Crystal record: Hf5ZrCO2 (Cm)

Hf5ZrCO2 was derived from Ti6CO2 (P-31m; itself a constructed crystal) by replacing Ti by Zr, then replacing 83.3% of the Zr by Hf in an ordered pattern.

How was it computed?
Our DFT code relaxed the cell in r2SCAN, with our DFT code's soft PAW datasets, plane waves to 500 eV, Gaussian smearing of 0.1 eV. A copy was also relaxed with PBEsol (our DFT code) and the machine-learned potential SevenNet-0.

Computing times, on virtual CPUs of a shared AMD EPYC server
Method | k-points | One run
r2SCAN (our DFT code) | 7×7×6 | 3 min on 1 CPU
PBEsol (our DFT code) | 7×7×6 | 1.9 min on 1 CPU
LAK (VASP) | 7×7×6 | not given
SevenNet-0 | n/a | under 1 s on 1 CPU
One run is the wall time to compute the 9-atom cell from scratch, at fixed geometry with those k-points, plus any analysis of its bands, orbitals and charges, which differs between methods.

The formation energy's elemental references include diamond-cubic C. The density of states is a broadened average over interpolated bands, and can be 20% or more from the value at the Fermi level itself.

Where are the atoms?
data_Hf5ZrCO2
_symmetry_space_group_name_H-M 'Cm'
_symmetry_Int_Tables_number 8
_cell_length_a 5.605
_cell_length_b 9.753
_cell_length_c 5.16
_cell_angle_alpha 90
_cell_angle_beta 90.22
_cell_angle_gamma 90
loop_
_atom_site_label
_atom_site_fract_x
_atom_site_fract_y
_atom_site_fract_z
C1 0.0015 0 0.9983
O1 0.4991 0.1688 0.502
Hf1 0.3359 0.3348 0.7538
Hf2 0.1653 0.1646 0.2459
Hf3 0.3266 0 0.7487
Zr1 0.6714 0 0.2496

What is known of its stability?
At 0 K, PBEsol finds no imaginary vibration at the zone centre.

What does the calculation predict?
Formation energy (eV/atom): r2SCAN gives −1.483, PBEsol gives −1.428, SevenNet-0 gives −1.365
Volume per atom (Å³): r2SCAN gives 15.67, PBEsol gives 15.34, SevenNet-0 gives 15.80
Bulk modulus (GPa): r2SCAN gives 178, PBEsol gives 180, SevenNet-0 gives 165
Density of states within 0.4 eV of E_F (states/eV per atom): r2SCAN gives 0.65, PBEsol gives 0.74

It has no band gap in r2SCAN, and the states at the Fermi level are mainly Hf d.